Relaxed point defects in Ba2MgWO6 (Fm-3m)

Each is one defect in a periodic cell, named by the atoms that it adds and removes. Nearby atoms may have rearranged, and its site needn't be the most stable one. Unless it was free, the lattice is the bulk crystal's, which may come from another functional.

O in place of one W atom (Ba12Mg6O37W5, charge +1, atomic moments summing to 2.5 μB), loosely relaxed in r2SCAN:
60
Lattice="8.112 4.056 -4.056 4.056 -8.112 -4.056 -4.056 -4.056 -8.112" pbc="T T T"
Ba 6.151 -6.094 -14.246
W 4.054 -8.154 -12.208
O 2.112 -8.124 -12.2
O 6.003 -8.145 -12.218
O 4.049 -6.218 -12.201
O 8.101 -6.011 -12.215
Mg 4.074 -4.201 -12.161
O 6.153 -4.066 -12.181
O 4.161 -1.783 -12.026
O 4.44 -0.363 -11.788
O 4.205 -0.096 -10.361
O 4.061 -8.125 -10.277
O 8.091 -4.09 -10.252
Ba 1.993 -10.135 -10.169
Ba 6.087 -6.098 -10.164
O -0.045 -4.056 -10.2
Ba 2.037 -1.999 -10.177
O -0.036 -8.058 -10.057
Ba 2.016 -6.077 -10.141
O 4.068 -4.044 -10.072
Ba 6.158 -2.085 -10.076
O 1.903 -8.11 -8.172
Mg 4.035 -8.083 -8.242
W -0.012 -8.105 -8.135
O -0.003 -6.171 -8.076
O 8.086 -6.171 -8.1
O 4.048 -5.975 -8.147
Mg 0.136 -4.078 -8.086
O 5.983 -4.066 -8.107
Mg 8.002 -4.084 -8.114
O 2.131 -4.041 -8.129
W 4.053 -4.047 -8.126
O 4.069 -2.099 -8.136
O -0.033 -1.976 -8.127
O 8.084 -1.902 -8.073
O 6.164 0.029 -8.094
W 8.1 0.026 -8.091
O -2.241 -4.187 -8.001
O 10.021 -3.915 -8.03
Mg 4.085 -0.008 -7.972
O 3.981 -8.219 -6.226
O 4.043 -4.005 -6.206
Ba 6.008 -6.154 -6.072
Ba 2.024 -2.025 -6.087
Ba 6.082 -2.016 -6.08
O 8.103 0.052 -6.147
Ba 2.09 -6.132 -6.031
O 8.095 -4.078 -6.014
O -0.002 -4.034 -5.975
O 4.077 0.009 -5.967
Ba 6.094 2.081 -6.038
O 4.153 -5.947 -4.136
Mg 4.016 -3.928 -4.063
O 2.129 0.003 -4.096
O 1.911 -4.007 -4.04
O -0.026 -2.082 -4.048
O 4.068 -1.905 -4.048
W 4.048 0.03 -4.032
O 6.006 0.043 -4.03
Ba 1.989 -1.995 -2.008

Ba in place of one O atom (Ba13Mg6O35W6, charge +2), loosely relaxed in r2SCAN:
60
Lattice="8.112 4.056 -4.056 4.056 -8.112 -4.056 -4.056 -4.056 -8.112" pbc="T T T"
Ba 5.988 -6.017 -14.126
O 6.003 -8.157 -12.177
W 4.066 -8.104 -12.163
O 4.077 -6.187 -12.159
O 8.101 -5.991 -12.169
O 6.163 -4.053 -12.182
W 8.079 -4.056 -12.15
O 4.133 -1.911 -12.178
O 2.15 -8.099 -12.143
Mg 4.06 -3.975 -12.14
O 4.039 0.141 -10.347
O 4.085 -8.12 -10.223
Ba 6.093 -6.15 -10.156
O 8.072 -4.08 -10.236
Ba 2.138 -2.032 -10.171
Ba 2.051 -6.107 -10.149
O -0.054 -4.068 -10.139
Ba 2.007 -9.941 -9.999
O -0.018 -8.112 -10.043
O 4.123 -4.108 -10.01
Ba 6.081 -2.307 -9.906
Mg 0.51 -3.876 -8.181
O 8.117 -1.965 -8.153
O 6.142 -0.042 -8.195
W 8.045 -0.044 -8.189
O 1.926 -8.095 -8.082
Mg 4.079 -8.105 -8.081
O -0.01 -6.166 -8.109
O 8.003 -6.242 -8.089
O 4.124 -6.013 -8.074
O 9.955 -4.494 -8.103
Ba -1.914 -4.339 -8.089
O 2.275 -4.103 -8.075
W 4.143 -4.096 -8.073
O 6.069 -4.092 -8.062
Mg 8.074 -4.111 -8.085
W 11.679 -3.753 -8.15
O 4.109 -2.141 -8.12
O -0.051 -1.981 -8.102
Mg 4.056 0 -8.143
O 8.065 -0.04 -6.253
Ba 1.945 -6.029 -6.161
Ba 6.119 -5.943 -6.181
O 4.123 -4.035 -6.166
O -0.09 -4.065 -6.101
Ba 2.073 -1.982 -6.069
Ba 6.092 1.971 -6.08
O 8.112 -4.057 -5.966
Ba 6.082 -1.996 -6.027
O 4.063 -0.023 -5.952
O 4.069 -8.007 -5.917
O 1.888 -4.091 -4.168
O 4.169 -6.032 -4.088
Mg 4.097 -4.025 -4.082
O -0.034 -2.155 -4.091
O 4.072 -1.963 -4.031
O 2.108 -0.094 -4.004
W 4.044 -0.007 -4.025
O 5.972 -0.009 -3.981
Ba 1.986 -2.297 -2.304

Ba in place of one O atom (Ba13Mg6O35W6, charge +4), loosely relaxed in r2SCAN:
60
Lattice="8.112 4.056 -4.056 4.056 -8.112 -4.056 -4.056 -4.056 -8.112" pbc="T T T"
Ba 5.985 -6.01 -14.118
O 6.004 -8.169 -12.184
O 2.148 -8.112 -12.15
W 4.063 -8.082 -12.155
O 4.092 -6.17 -12.159
O 8.03 -5.967 -12.184
W 8.072 -4.056 -12.168
O 6.149 -3.887 -12.21
O 4.017 -1.814 -12.168
Mg 4.049 -4.027 -12.127
O 4.094 0.006 -10.359
O 8.068 -4.072 -10.252
O 4.094 -8.11 -10.228
O -0.022 -8.128 -10.066
Ba 2.045 -6.096 -10.134
Ba 6.085 -6.135 -10.137
O -0.03 -4.047 -10.104
Ba 2.053 -2.057 -10.1
Ba 2.012 -9.976 -10.041
O 4.121 -4.087 -9.998
Ba 6.05 -2.298 -9.841
Ba -1.777 -4.549 -8.195
O 6.116 0.002 -8.189
W 8.015 -0.048 -8.197
O 1.906 -8.116 -8.092
Mg 4.079 -8.112 -8.113
O 8.136 -6.189 -8.064
O 0.056 -6.126 -8.128
O 4.11 -6.026 -8.063
O 2.291 -4.083 -8.071
W 4.144 -4.117 -8.05
Mg 8.012 -4.097 -8.068
O 9.95 -3.969 -8.127
W 11.703 -3.99 -8.124
Mg 0.558 -3.768 -8.076
O 4.116 -2.155 -8.069
O -0.073 -1.961 -8.092
O 8.043 -1.949 -8.144
Mg 4.034 -0.026 -8.115
O 6.061 -4.115 -8.048
O 8.059 -0.004 -6.267
Ba 1.955 -6.039 -6.179
Ba 6.131 -5.97 -6.16
Ba 6.024 1.953 -6.159
O -0.139 -4.079 -6.136
O 4.125 -4.09 -6.142
Ba 2.105 -1.958 -6.058
O 8.131 -4.053 -5.968
Ba 6.078 -2.005 -6.01
O 4.104 -8.128 -5.886
O 4.07 0.012 -5.933
O 1.873 -4.148 -4.205
O 4.12 -6.254 -4.073
Mg 4.126 -4.089 -4.092
O -0.021 -2.157 -4.135
O 4.093 -1.935 -4.034
O 2.147 -0.027 -3.983
W 4.074 0.01 -4.018
O 6 0.02 -3.973
Ba 2.007 -2.345 -2.446

Ba in place of one O atom (Ba13Mg6O35W6, charge +3, atomic moments summing to 0.9 μB), loosely relaxed in r2SCAN:
60
Lattice="8.112 4.056 -4.056 4.056 -8.112 -4.056 -4.056 -4.056 -8.112" pbc="T T T"
Ba 5.996 -6.024 -14.13
O 6.001 -8.164 -12.185
W 4.062 -8.094 -12.162
O 4.075 -6.183 -12.16
O 8.076 -5.984 -12.174
W 8.068 -4.059 -12.156
O 6.152 -4.012 -12.19
O 4.064 -1.87 -12.185
O 2.143 -8.119 -12.145
Mg 4.05 -3.989 -12.136
O 4.096 0.085 -10.358
O 4.089 -8.118 -10.226
Ba 6.087 -6.147 -10.15
O 8.071 -4.077 -10.24
Ba 2.101 -2.032 -10.157
Ba 2.047 -6.105 -10.146
O -0.041 -4.056 -10.123
Ba 2.007 -9.946 -10.01
O -0.019 -8.116 -10.047
O 4.122 -4.093 -10.005
Ba 6.072 -2.297 -9.886
W 11.73 -3.892 -8.153
Mg 0.553 -3.815 -8.165
O 8.094 -1.955 -8.154
O 6.135 -0.025 -8.192
W 8.036 -0.039 -8.187
O 1.913 -8.091 -8.081
Mg 4.086 -8.106 -8.098
O 8.052 -6.221 -8.078
O -0.02 -6.149 -8.114
O 4.133 -6.019 -8.072
Ba -1.828 -4.389 -8.096
O 9.956 -4.289 -8.1
O 2.288 -4.122 -8.066
W 4.147 -4.107 -8.064
O 6.069 -4.096 -8.059
Mg 8.042 -4.098 -8.079
O 4.106 -2.152 -8.104
O -0.063 -1.975 -8.1
Mg 4.05 -0.014 -8.133
O 8.064 -0.025 -6.255
Ba 1.947 -6.039 -6.161
Ba 6.126 -5.95 -6.175
O 4.13 -4.058 -6.157
O -0.09 -4.063 -6.114
Ba 2.085 -1.974 -6.061
Ba 6.054 1.962 -6.11
O 8.116 -4.053 -5.969
Ba 6.078 -2 -6.018
O 4.127 -8.057 -5.915
O 4.07 -0.01 -5.945
O 1.881 -4.098 -4.176
O 4.053 -6.119 -4.09
Mg 4.095 -4.055 -4.085
O -0.037 -2.149 -4.102
O 4.077 -1.954 -4.026
O 2.127 -0.071 -4.001
W 4.053 -0.003 -4.023
O 5.981 0.002 -3.976
Ba 1.989 -2.303 -2.34

Ba in place of one O atom (Ba13Mg6O35W6, charge +1, atomic moments summing to 0.9 μB), loosely relaxed in r2SCAN:
60
Lattice="8.112 4.056 -4.056 4.056 -8.112 -4.056 -4.056 -4.056 -8.112" pbc="T T T"
Ba 5.969 -5.99 -14.128
O 6.003 -8.157 -12.172
W 4.063 -8.102 -12.161
O 8.093 -5.993 -12.159
O 6.173 -4.054 -12.17
Mg 4.063 -3.966 -12.157
O 4.146 -1.92 -12.158
O 2.15 -8.088 -12.145
O 4.082 -6.188 -12.142
W 8.087 -4.058 -12.148
O 4.005 0.144 -10.356
O 4.088 -8.126 -10.22
Ba 6.097 -6.145 -10.152
O 8.077 -4.072 -10.23
Ba 2.132 -2.031 -10.181
Ba 2.048 -6.112 -10.15
O -0.058 -4.069 -10.122
Ba 2.009 -9.988 -9.995
O 0.003 -8.117 -10.037
O 4.139 -4.103 -10.022
Ba 6.098 -2.257 -9.892
O 6.084 -0.034 -8.186
W 8.045 -0.048 -8.19
O 1.937 -8.105 -8.083
Mg 4.074 -8.114 -8.074
O 0.006 -6.17 -8.116
O 8.001 -6.237 -8.082
O 4.126 -6.015 -8.084
O 9.961 -4.502 -8.121
Ba -1.941 -4.388 -8.147
O 2.273 -4.096 -8.102
W 4.143 -4.093 -8.083
O 6.076 -4.084 -8.077
Mg 8.085 -4.097 -8.092
Mg 0.497 -3.873 -8.148
W 11.671 -3.721 -8.145
O 4.1 -2.143 -8.126
O -0.057 -1.97 -8.115
O 8.137 -1.968 -8.141
Mg 4.059 0.003 -8.134
Ba 1.931 -5.997 -6.151
Ba 6.122 -5.94 -6.185
O -0.113 -4.064 -6.171
O 4.14 -4.036 -6.179
O 8.053 -0.053 -6.176
Ba 6.117 1.946 -6.093
O 8.114 -4.043 -5.97
Ba 2.063 -2.003 -6.047
Ba 6.09 -1.961 -6.037
O 4.037 -7.997 -5.914
O 4.035 -0.025 -5.939
O 1.972 -4.103 -4.179
O 4.232 -6.033 -4.09
Mg 4.087 -4.03 -4.087
O -0.036 -2.152 -4.107
O 4.08 -1.96 -4.023
O 2.098 -0.101 -3.977
W 4.035 -0.011 -4.015
O 5.963 -0.008 -3.96
Ba 1.961 -2.352 -2.326

Mg in place of one O atom (Ba12Mg7O35W6, charge +2), loosely relaxed in r2SCAN:
60
Lattice="8.112 4.056 -4.056 4.056 -8.112 -4.056 -4.056 -4.056 -8.112" pbc="T T T"
Ba 6.045 -6.048 -14.172
O 2.139 -8.087 -12.171
W 4.063 -8.103 -12.169
O 6.003 -8.107 -12.171
O 4.083 -6.159 -12.177
O 8.03 -5.91 -12.172
Mg 4.035 -4.041 -12.153
O 6.125 -3.849 -12.173
O 4.03 -1.983 -12.141
O -0.012 -4.046 -10.269
O 4.055 -8.092 -10.24
Ba 2.022 -6.06 -10.17
O 8.082 -4.003 -10.246
O 4.125 0.058 -10.248
Ba 2.057 -10.098 -10.108
Ba 6.059 -6.06 -10.141
Ba 2.073 -2.024 -10.13
O -0.025 -8.063 -10.047
O 4.07 -4.059 -9.989
Ba 6.07 -2.094 -9.628
W -0.009 -8.085 -8.113
Mg 4.065 -8.063 -8.146
O 1.889 -8.019 -8.11
O -0.149 -6.069 -8.122
O 8.131 -6.15 -8.131
O 4.034 -6.011 -8.091
Mg -2.148 -5.903 -8.117
O 10.204 -4.159 -8.104
O 2.117 -4.077 -8.084
W 4.032 -4.11 -8.057
Mg 8.127 -4.09 -8.066
Mg 0.114 -4.01 -8.128
O -0.019 -1.944 -8.1
O 8.124 -1.935 -8.066
Mg 4.034 0.039 -8.089
O 6.17 0.035 -8.078
O 5.989 -4.102 -8.038
O 4.043 -2.136 -8.043
O 8.144 0.04 -6.207
Ba 1.976 -6.065 -6.082
Ba 6.135 -6.082 -6.114
O 4.046 -4.104 -6.148
Ba 2.046 -1.994 -6.147
Ba 6.136 2.053 -6.076
O 4.115 -8.066 -5.956
O -0.059 -4.076 -5.992
O 8.133 -4.055 -5.98
Ba 6.088 -2.027 -6.023
O 4.091 0.07 -6.017
O 1.939 -4.086 -4.122
Mg 4.12 -4.054 -4.091
W -0.01 -4.045 -4.064
O -0.005 -2.099 -4.102
O 4.088 -1.913 -4.137
O 2.139 0.037 -4.126
O 6.008 0.011 -4.066
W 4.101 0.068 -4.108
W 3.991 -8.013 -4.047
O 4.236 -6.172 -4.046
Ba 2.094 -2.033 -2.548

Mg in place of one O atom (Ba12Mg7O35W6, charge +4), relaxed in r2SCAN:
60
Lattice="8.112 4.056 -4.056 4.056 -8.112 -4.056 -4.056 -4.056 -8.112" pbc="T T T"
Ba 6.002 -6.004 -14.133
O 2.119 -8.13 -12.177
W 4.045 -8.12 -12.184
O 5.995 -8.106 -12.204
O 4.01 -6.195 -12.178
O 8.149 -5.962 -12.169
W 8.161 -4.118 -12.152
Mg 5.939 -2.355 -12.207
Mg 3.964 -4.186 -12.121
O 6.123 -4.176 -12.141
O 4.171 -1.84 -12.114
O 4.058 -8.105 -10.257
O 8.105 -3.988 -10.253
O 4.268 0.03 -10.332
Ba 2.013 -6.07 -10.176
O -0.047 -4.02 -10.249
Ba 2.086 -10.064 -10.116
Ba 6.051 -6.074 -10.142
Ba 2.023 -2.059 -10.075
O -0.013 -8.053 -10.008
O 4.071 -4.036 -10.021
Ba 6.111 -2.002 -9.638
Mg 4.095 -8.043 -8.196
O 1.914 -7.988 -8.081
O -0.326 -6.054 -8.113
O 8.159 -6.116 -8.132
O 4.049 -5.996 -8.097
O 2.125 -4.082 -8.113
W 4.049 -4.086 -8.089
O 5.991 -4.064 -8.067
Mg 8.051 -4.052 -8.072
Mg 0.175 -4.024 -8.136
O 10.147 -4.011 -8.118
W 11.924 -3.952 -8.092
O 4.034 -2.117 -8.076
O -0.052 -1.975 -8.115
Mg 4.042 0.014 -8.057
O 6.183 0.05 -8.051
O 8.136 -1.891 -8.049
O 4.042 -4.075 -6.175
Ba 2.052 -1.983 -6.155
O 8.167 0.096 -6.17
Ba 1.953 -5.973 -6.12
Ba 6.119 -6.017 -6.138
Ba 6.127 2.001 -6.099
O 8.128 -4.058 -5.993
O -0.08 -4.043 -5.992
Ba 6.066 -2.029 -6.03
O 4.097 0.086 -6.005
O 4.302 -8.122 -5.837
O 1.942 -4.039 -4.115
Mg 4.106 -4.035 -4.102
O -0.012 -2.061 -4.08
O 4.113 -1.877 -4.128
O 2.15 0.066 -4.127
W 4.102 0.1 -4.105
O 4.128 -6.188 -4.047
W 0.009 -4.003 -4.038
O 6.016 0.07 -4.044
Ba 2.139 -1.952 -2.565

Mg in place of one O atom (Ba12Mg7O35W6, charge +3, atomic moments summing to 0.5 μB), relaxed in r2SCAN:
60
Lattice="8.112 4.056 -4.056 4.056 -8.112 -4.056 -4.056 -4.056 -8.112" pbc="T T T"
Ba 6.024 -6.017 -14.149
O 2.131 -8.105 -12.175
W 4.057 -8.103 -12.173
O 5.999 -8.106 -12.183
O 4.06 -6.164 -12.175
O 8.064 -5.93 -12.176
O 6.125 -3.933 -12.17
Mg 6.007 -2.006 -12.179
Mg 4.021 -4.073 -12.14
O 4.105 -1.931 -12.134
O -0.033 -4.036 -10.257
O 8.094 -4.003 -10.251
O 4.163 0.011 -10.273
O 4.055 -8.094 -10.247
Ba 2.021 -6.06 -10.175
Ba 2.065 -10.091 -10.121
Ba 6.056 -6.057 -10.144
Ba 2.043 -2.043 -10.093
O -0.017 -8.069 -10.041
O 4.072 -4.046 -9.993
Ba 6.072 -2.069 -9.619
Mg 4.077 -8.059 -8.166
W 0.018 -8.118 -8.112
O 1.9 -8.018 -8.103
O -0.175 -6.069 -8.128
O 8.152 -6.131 -8.126
O 4.038 -6.008 -8.087
O 2.121 -4.074 -8.09
W 4.037 -4.105 -8.06
Mg 8.088 -4.072 -8.064
O 10.194 -4.069 -8.107
Mg 0.147 -4.013 -8.128
W 12.023 -3.985 -8.1
O -0.031 -1.954 -8.106
O 8.124 -1.921 -8.061
Mg 4.032 0.028 -8.079
O 6.169 0.042 -8.071
O 5.991 -4.09 -8.042
O 4.042 -2.132 -8.042
O 4.044 -4.1 -6.152
O 8.144 0.065 -6.202
Ba 6.126 -6.061 -6.116
Ba 1.964 -6.03 -6.102
Ba 2.048 -1.985 -6.149
Ba 6.119 2.026 -6.102
O -0.081 -4.073 -6.001
O 8.133 -4.053 -5.984
Ba 6.081 -2.023 -6.015
O 4.092 0.08 -6.01
O 4.167 -8.122 -5.924
O 1.936 -4.07 -4.125
W -0.009 -4.032 -4.062
Mg 4.115 -4.049 -4.094
O -0.008 -2.088 -4.107
O 4.099 -1.894 -4.131
O 6.015 0.047 -4.053
O 2.145 0.056 -4.125
W 4.101 0.083 -4.104
O 4.185 -6.208 -4.048
Ba 2.104 -2.011 -2.566

Mg in place of one O atom (Ba12Mg7O35W6, charge +1, atomic moments summing to 0.9 μB), loosely relaxed in r2SCAN:
60
Lattice="8.112 4.056 -4.056 4.056 -8.112 -4.056 -4.056 -4.056 -8.112" pbc="T T T"
Ba 6.028 -6.036 -14.198
O 2.138 -8.087 -12.17
W 4.063 -8.103 -12.169
O 6.002 -8.105 -12.174
O 4.079 -6.16 -12.178
O 8.026 -5.911 -12.177
Mg 4.033 -4.044 -12.166
O 6.119 -3.868 -12.179
O 4.034 -1.993 -12.151
O -0.019 -4.04 -10.258
O 8.082 -4.005 -10.251
O 4.053 -8.075 -10.243
Ba 2.011 -6.054 -10.173
O 4.114 0.063 -10.25
Ba 2.081 -10.116 -10.084
Ba 6.059 -6.057 -10.139
Ba 2.081 -2.028 -10.135
O -0.006 -8.063 -10.039
O 4.072 -4.062 -10.002
Ba 6.118 -2.027 -9.59
W -0.012 -8.088 -8.112
Mg 4.048 -8.067 -8.143
O 1.886 -8.007 -8.108
O -0.181 -6.063 -8.113
O 8.129 -6.147 -8.125
O 4.031 -6.011 -8.102
Mg -2.158 -5.941 -8.115
O 10.211 -4.184 -8.109
O 2.111 -4.085 -8.093
W 4.035 -4.102 -8.07
O 5.988 -4.105 -8.054
Mg 8.136 -4.082 -8.069
Mg 0.11 -4.017 -8.115
O -0.021 -1.947 -8.101
Mg 4.04 0.055 -8.086
O 6.107 0.061 -8.053
O 4.035 -2.138 -8.05
O 8.156 -2.001 -8.047
O 4.068 -4.097 -6.161
O 8.123 0.019 -6.195
Ba 6.135 -6.08 -6.122
Ba 1.982 -6.046 -6.06
Ba 2.033 -2.006 -6.141
Ba 6.138 2.032 -6.089
O 4.121 -8.061 -5.952
O 8.132 -4.071 -5.979
O -0.025 -4.049 -6
Ba 6.098 -2.01 -6.028
O 4.067 0.065 -6.007
O 2.017 -4.11 -4.134
Mg 4.115 -4.054 -4.094
W -0.004 -4.041 -4.06
O -0.029 -2.028 -4.111
O 4.09 -1.907 -4.132
O 2.134 0.045 -4.117
O 6.005 0.012 -4.056
W 4.092 0.065 -4.099
W 4.001 -8.015 -4.047
O 4.262 -6.178 -4.038
Ba 2.054 -2.065 -2.579

Mg in place of one W atom (Ba12Mg7O36W5, charge -4), loosely relaxed in r2SCAN:
60
Lattice="8.112 4.056 -4.056 4.056 -8.112 -4.056 -4.056 -4.056 -8.112" pbc="T T T"
Ba 6.21 -6.187 -14.307
W 4.057 -8.11 -12.164
O 4.07 -6.161 -12.151
Mg 4.079 -4.064 -12.187
O 6.187 -4.086 -12.175
O 4.056 -2.097 -12.166
O 2.128 -8.051 -12.137
O 5.986 -8.082 -12.108
O 8.128 -5.98 -12.122
O 0.043 -4.076 -10.257
Ba 2.142 -1.903 -10.263
Ba 5.988 -1.913 -10.253
Ba 1.907 -10.249 -10.242
O 4.046 -8.095 -10.215
O 8.071 -4.049 -10.236
Ba 2.024 -6.086 -10.122
Ba 6.09 -6.066 -10.144
O 4.056 -0.001 -10.07
O -0.013 -8.064 -10.035
O 4.06 -4.082 -10.04
W 0.001 -8.109 -8.108
O 1.928 -8.119 -8.142
Mg 4.037 -8.133 -8.117
O 0.044 -6.181 -8.103
O 8.071 -6.203 -8.131
O 4.054 -5.985 -8.136
Mg -4.049 -4.059 -8.109
O -1.952 -4.054 -8.113
Mg 0.02 -4.063 -8.104
W 4.057 -4.056 -8.111
O 5.988 -4.064 -8.102
Mg 8.092 -4.05 -8.117
O 10.063 -4.059 -8.107
O 2.127 -4.047 -8.118
O 4.061 -2.127 -8.083
O 0.041 -1.909 -8.091
O 8.07 -1.931 -8.118
Mg 4.078 0.021 -8.103
O 6.186 0.009 -8.079
O 4.059 -8.111 -6.151
O 4.055 -4.028 -6.182
O 8.128 -0.045 -6.187
Ba 2.021 -2.045 -6.079
Ba 6.093 -2.022 -6.1
Ba 2.128 -6.2 -5.964
Ba 5.973 -6.212 -5.957
O 0.042 -4.062 -5.986
O 8.07 -4.036 -5.963
O 4.068 -0.017 -6.005
Ba 6.208 2.14 -5.98
O 4.06 -6.014 -4.055
W 0.001 -4.059 -4.058
O -0.014 -2.132 -4.1
O 4.046 -1.952 -4.073
O 5.985 -0.059 -4.085
O 2.128 -0.03 -4.116
W 4.057 -0.002 -4.055
O 1.927 -4.024 -4.047
Mg 4.036 -4.048 -4.034
Ba 1.908 -1.923 -1.918

W in place of one O atom (Ba12Mg6O35W7, charge +2), loosely relaxed in r2SCAN:
60
Lattice="8.112 4.056 -4.056 4.056 -8.112 -4.056 -4.056 -4.056 -8.112" pbc="T T T"
Ba 6.09 -6.096 -14.25
O 2.173 -8.099 -12.186
W 4.114 -8.086 -12.204
O 6.062 -8.078 -12.226
O 4.089 -6.166 -12.202
O 8.153 -5.94 -12.222
W 8.011 -4.078 -12.203
O 6.134 -4.164 -12.109
Mg 4.107 -4.052 -12.126
O 4.366 -1.908 -12.147
O 4.108 -8.092 -10.261
O 0.08 -4.032 -10.27
O 4.367 -0.04 -10.278
Ba 2.021 -9.948 -10.165
Ba 2.043 -6.064 -10.205
O 8.171 -4.098 -10.248
Ba 2.205 -2.008 -10.172
O -0.119 -8.033 -10.069
Ba 6.087 -6.163 -10.133
O 4.054 -4.122 -9.966
Ba 6.225 -2.597 -9.574
Mg 0.183 -3.917 -8.262
Mg 4.047 -8.08 -8.18
O 1.798 -7.88 -8.196
O 8.158 -6.179 -8.134
O 4 -6.057 -8.092
O -0.547 -5.994 -8.083
O 4.053 -2.214 -8.056
O 0.08 -1.911 -8.149
O 8.173 -1.934 -8.081
Mg 4.107 -0.051 -8.126
W 8.012 0.022 -8.103
W 3.989 -4.18 -8.001
Mg 8.28 -4.172 -8.009
O 10.266 -4.158 -8.026
O 2.081 -4.147 -8.034
O 6.135 -0.074 -8.019
O 5.952 -4.271 -7.912
W -2.214 -4.845 -7.342
O 4.023 -8.068 -6.152
O -0.548 -4.101 -6.193
O 8.153 0.043 -6.242
Ba 1.919 -6.09 -6.091
Ba 6.205 -6.084 -6.096
O 4.002 -4.09 -6.124
Ba 2.045 -1.975 -6.117
Ba 6.088 2.068 -6.085
O 8.158 -4.047 -6.001
Ba 6.088 -2.046 -6.016
O 4.089 0.021 -6.016
W 4.092 -7.9 -4.284
O 1.798 -3.985 -4.303
O -0.118 -2.114 -4.15
O 4.025 -6.032 -4.114
Mg 4.051 -4.003 -4.101
O 4.108 -1.92 -4.09
O 2.174 0.005 -4.082
W 4.114 0.024 -4.095
O 6.062 0.043 -4.103
Ba 2.022 -2.016 -2.238

W in place of one O atom (Ba12Mg6O35W7, charge +4, atomic moments summing to 1.8 μB), loosely relaxed in r2SCAN:
60
Lattice="8.112 4.056 -4.056 4.056 -8.112 -4.056 -4.056 -4.056 -8.112" pbc="T T T"
Ba 6.043 -6.082 -14.191
O 2.169 -8.116 -12.18
W 4.112 -8.085 -12.204
O 6.065 -8.085 -12.238
O 4.088 -6.165 -12.197
O 8.146 -5.978 -12.212
W 8.009 -4.143 -12.191
O 4.487 -1.819 -12.187
Mg 4.098 -4.07 -12.093
O 6.138 -4.147 -12.105
O 4.493 -0.002 -10.39
O 4.114 -8.096 -10.262
O 8.152 -4.075 -10.251
O 0.074 -4.023 -10.271
Ba 2.049 -6.074 -10.208
Ba 2.045 -9.904 -10.124
Ba 6.072 -6.172 -10.117
Ba 2.177 -2.039 -10.139
O -0.113 -8.049 -10.049
O 4.053 -4.125 -9.956
Ba 6.152 -2.581 -9.578
Mg 0.247 -3.86 -8.314
Mg 4.067 -8.081 -8.195
O 1.794 -7.903 -8.17
O 0.077 -1.905 -8.16
O 8.157 -6.177 -8.142
O 4.012 -6.064 -8.064
O -0.57 -5.941 -8.117
O 8.157 -1.927 -8.101
Mg 4.095 -0.079 -8.097
W 3.995 -4.194 -7.986
Mg 8.201 -4.173 -8.008
O 10.266 -4.21 -7.976
O 2.096 -4.146 -8.033
O 4.051 -2.22 -8.05
O 6.142 -0.078 -8.049
W 8.014 0.009 -8.024
O 5.979 -4.255 -7.925
W -2.059 -4.81 -7.402
O -0.582 -4.072 -6.289
Ba 1.831 -6.03 -6.15
O 8.144 0.035 -6.198
O 4.031 -8.073 -6.11
Ba 6.217 -6.071 -6.108
O 4.014 -4.115 -6.115
Ba 2.05 -1.972 -6.107
Ba 6.035 2.019 -6.101
O 8.159 -4.034 -6.004
Ba 6.071 -2.065 -5.997
O 4.092 0.018 -6.012
W 3.938 -7.873 -4.309
O 1.792 -4.01 -4.279
O 4.03 -6.073 -4.115
Mg 4.071 -3.988 -4.097
O -0.112 -2.137 -4.139
O 4.115 -1.919 -4.085
O 2.17 0.001 -4.068
W 4.114 0.025 -4.092
O 6.064 0.059 -4.092
Ba 2.052 -2.053 -2.287

W in place of one O atom (Ba12Mg6O35W7, charge +6), loosely relaxed in r2SCAN:
60
Lattice="8.112 4.056 -4.056 4.056 -8.112 -4.056 -4.056 -4.056 -8.112" pbc="T T T"
Ba 6.049 -6.053 -14.205
O 6.097 -8.019 -12.254
O 2.197 -8.107 -12.193
W 4.145 -8.035 -12.211
O 4.067 -6.135 -12.196
O 8.197 -6.025 -12.249
O 6.154 -4.289 -12.154
W 8.02 -4.159 -12.201
O 4.711 -2.006 -12.151
Mg 4.126 -4.1 -12.074
O 4.609 -0.022 -10.57
O 4.149 -8.064 -10.26
Ba 2.088 -6.125 -10.173
O 8.142 -4.156 -10.235
Ba 2.066 -9.887 -10.122
O -0.063 -8.095 -10.077
Ba 6.049 -6.104 -10.144
Ba 2.21 -1.987 -10.134
O 4.065 -4.107 -9.97
Ba 6.146 -2.508 -9.637
O -1.248 -4.039 -9.095
Mg 4.064 -8.067 -8.182
O 0.176 -1.839 -8.153
Mg 4.112 -0.012 -8.186
O 1.839 -7.962 -8.147
O -0.508 -6.207 -8.086
O 2.11 -4.152 -8.118
O 4.039 -2.171 -8.088
O 8.155 -1.93 -8.13
O 6.139 -0.081 -8.105
O 8.181 -6.248 -7.967
O 4.053 -6.025 -8.034
O 10.276 -4.256 -8.03
O 6.003 -4.173 -7.99
Mg 8.193 -4.165 -8.042
W 4.021 -4.144 -8.026
Mg 0.331 -3.704 -8.049
W 8.004 -0.017 -8.026
W -1.994 -4.881 -7.655
O -0.672 -4.156 -6.397
Ba 1.827 -6.049 -6.194
O 8.108 0.028 -6.211
Ba 6.086 2.097 -6.188
O 4.065 -8.13 -6.083
Ba 6.155 -5.925 -6.143
O 4.018 -4.027 -6.145
Ba 2.062 -1.951 -6.117
O 4.138 0.047 -6.093
O 8.188 -4.001 -6.014
Ba 6.127 -2.101 -6.043
W 3.904 -7.804 -4.309
O 1.766 -4.03 -4.346
W 4.13 0.036 -4.31
O 4.041 -6.031 -4.165
O -0.091 -2.161 -4.181
Mg 4.134 -3.974 -4.107
O 4.161 -1.845 -3.994
O 2.266 -0.005 -4.013
O 6.004 0.059 -3.951
Ba 2.053 -2.19 -2.389
